Relaxed structures from a DFT study of gaseous W(OMe); name: methoxotungsten

They can include metastable forms and fragments. An ion may have rearranged or come apart. Learned potentials proposed many of the starting structures.

The neutral form of W(OMe) (1 C, 3 H, 1 O and 1 W atoms, quartet), relaxed in ωB97X-D3(BJ):
6
pbc="F F F"
W 0.357 -1.432 1.895
C -0.046 0.304 -0.44
O -0.449 -0.17 0.845
H 0.136 1.378 -0.367
H 0.861 -0.196 -0.789
H -0.859 0.116 -1.144

The cation of W(OMe) (1 C, 3 H, 1 O and 1 W atoms, charge +1, quintet), relaxed in ωB97X-D3(BJ):
6
pbc="F F F"
W 0.377 -1.481 1.901
C -0.047 0.326 -0.459
O -0.375 -0.263 0.826
H 0.056 1.398 -0.295
H 0.876 -0.1 -0.853
H -0.886 0.121 -1.121

The anion of W(OMe) (1 C, 3 H, 1 O and 1 W atoms, charge -1, quintet), relaxed in ωB97X-D3(BJ):
6
pbc="F F F"
W 1.098 -2.211 -0.042
C -0.231 0.465 0.035
O 0.284 -0.561 -0.758
H 0.554 0.997 0.597
H -0.967 0.104 0.771
H -0.739 1.206 -0.603
